Relaxed structures: GaBrI2

Hydrostatic pressure was applied to GaBrI2. The atoms and the lattice relaxed at each pressure.

GaBrI2 (C2/m), relaxed in rVV10 (our DFT code):
{"group": "C2/m", "cell": {"a": 13.194, "b": 7.538, "c": 7.874, "beta": 126.24}, "sites": [["Br", "4g", 0, 0.241, 0], ["Ga", "4i", 0.158, 0, 0.085], ["I", "4i", 0.1685, 0.5, 0.5255], ["I", "4i", 0.19, 0, 0.798]]}

GaBrI2 (C2/m), relaxed in r2SCAN+D3(BJ) (our DFT code):
{"group": "C2/m", "cell": {"a": 13.27, "b": 7.644, "c": 8.006, "beta": 126.63}, "sites": [["Br", "4g", 0, 0.233, 0], ["Ga", "4i", 0.1541, 0, 0.0845], ["I", "4i", 0.1753, 0.5, 0.5374], ["I", "4i", 0.1887, 0, 0.8117]]}

GaBrI2 (C2/m), relaxed in LDA (GPAW):
{"group": "C2/m", "cell": {"a": 12.817, "b": 7.29, "c": 7.668, "beta": 125.36}, "sites": [["Br", "4g", 0, 0.2423, 0], ["Ga", "4i", 0.1579, 0, 0.0871], ["I", "4i", 0.1715, 0.5, 0.524], ["I", "4i", 0.1988, 0, 0.8069]]}

GaBrI2 (C2/m), at 1.5 GPa, relaxed in HSE06+D3 (VASP):
{"group": "C2/m", "cell": {"a": 12.916, "b": 7.319, "c": 7.776, "beta": 126.94}, "sites": [["Br", "4g", 0, 0.2415, 0], ["Ga", "4i", 0.1575, 0, 0.0852], ["I", "4i", 0.1662, 0.5, 0.5261], ["I", "4i", 0.1849, 0, 0.7963]]}

GaBrI2 (C2/m), at 1.5 GPa, relaxed in rVV10 (our DFT code):
{"group": "C2/m", "cell": {"a": 12.836, "b": 7.177, "c": 7.792, "beta": 127.03}, "sites": [["Br", "4g", 0, 0.2509, 0], ["Ga", "4i", 0.1628, 0, 0.089], ["I", "4i", 0.1609, 0.5, 0.5132], ["I", "4i", 0.1849, 0, 0.7885]]}

GaBrI2 (C2/m), at 1.5 GPa, relaxed in r2SCAN+D3(BJ) (our DFT code):
{"group": "C2/m", "cell": {"a": 12.858, "b": 7.18, "c": 7.843, "beta": 127.48}, "sites": [["Br", "4g", 0, 0.2462, 0], ["Ga", "4i", 0.1594, 0, 0.0888], ["I", "4i", 0.1652, 0.5, 0.521], ["I", "4i", 0.1847, 0, 0.7998]]}

GaBrI2 (C2/m), at 1.5 GPa, relaxed in LDA (GPAW):
{"group": "C2/m", "cell": {"a": 12.508, "b": 6.954, "c": 7.597, "beta": 126.47}, "sites": [["Br", "4g", 0, 0.2521, 0], ["Ga", "4i", 0.1627, 0, 0.0902], ["I", "4i", 0.1621, 0.5, 0.5114], ["I", "4i", 0.1917, 0, 0.7941]]}

GaBrI2 (C2/m), at 3 GPa, relaxed in HSE06+D3 (VASP):
{"group": "C2/m", "cell": {"a": 12.605, "b": 7.023, "c": 7.694, "beta": 127.36}, "sites": [["Br", "4g", 0, 0.2496, 0], ["Ga", "4i", 0.1619, 0, 0.089], ["I", "4i", 0.1609, 0.5, 0.5154], ["I", "4i", 0.183, 0, 0.7903]]}

GaBrI2 (C2/m), at 3 GPa, relaxed in rVV10 (our DFT code):
{"group": "C2/m", "cell": {"a": 12.544, "b": 6.965, "c": 7.811, "beta": 127.95}, "sites": [["Br", "4g", 0, 0.2557, 0], ["Ga", "4i", 0.1684, 0, 0.0947], ["I", "4i", 0.1558, 0.5, 0.5025], ["I", "4i", 0.1802, 0, 0.7845]]}

GaBrI2 (C2/m), at 3 GPa, relaxed in r2SCAN+D3(BJ) (our DFT code):
{"group": "C2/m", "cell": {"a": 12.566, "b": 6.95, "c": 7.807, "beta": 128.23}, "sites": [["Br", "4g", 0, 0.2521, 0], ["Ga", "4i", 0.1642, 0, 0.0932], ["I", "4i", 0.1595, 0.5, 0.5101], ["I", "4i", 0.1813, 0, 0.7943]]}

GaBrI2 (C2/m), at 3 GPa, relaxed in LDA (GPAW):
{"group": "C2/m", "cell": {"a": 12.246, "b": 6.76, "c": 7.612, "beta": 127.49}, "sites": [["Br", "4g", 0, 0.2567, 0], ["Ga", "4i", 0.1682, 0, 0.0951], ["I", "4i", 0.1562, 0.5, 0.5007], ["I", "4i", 0.1862, 0, 0.7879]]}

GaBrI2 (C2/m), at 4.5 GPa, relaxed in HSE06+D3 (VASP):
{"group": "C2/m", "cell": {"a": 12.353, "b": 6.828, "c": 7.683, "beta": 127.99}, "sites": [["Br", "4g", 0, 0.2542, 0], ["Ga", "4i", 0.1666, 0, 0.0936], ["I", "4i", 0.1568, 0.5, 0.5059], ["I", "4i", 0.1803, 0, 0.787]]}

GaBrI2 (C2/m), at 4.5 GPa, relaxed in rVV10 (our DFT code):
{"group": "C2/m", "cell": {"a": 12.268, "b": 6.796, "c": 7.935, "beta": 129.56}, "sites": [["Br", "4g", 0, 0.2587, 0], ["Ga", "4i", 0.1767, 0, 0.1038], ["I", "4i", 0.1501, 0.5, 0.4896], ["I", "4i", 0.1732, 0, 0.7832]]}

GaBrI2 (C2/m), at 4.5 GPa, relaxed in r2SCAN+D3(BJ) (our DFT code):
{"group": "C2/m", "cell": {"a": 12.315, "b": 6.78, "c": 7.859, "beta": 129.4}, "sites": [["Br", "4g", 0, 0.2557, 0], ["Ga", "4i", 0.1703, 0, 0.0993], ["I", "4i", 0.1542, 0.5, 0.4991], ["I", "4i", 0.1767, 0, 0.7916]]}

GaBrI2 (C2/m), at 4.5 GPa, relaxed in LDA (GPAW):
{"group": "C2/m", "cell": {"a": 11.986, "b": 6.597, "c": 7.752, "beta": 129.35}, "sites": [["Br", "4g", 0, 0.2595, 0], ["Ga", "4i", 0.177, 0, 0.1042], ["I", "4i", 0.1493, 0.5, 0.487], ["I", "4i", 0.1781, 0, 0.7854]]}
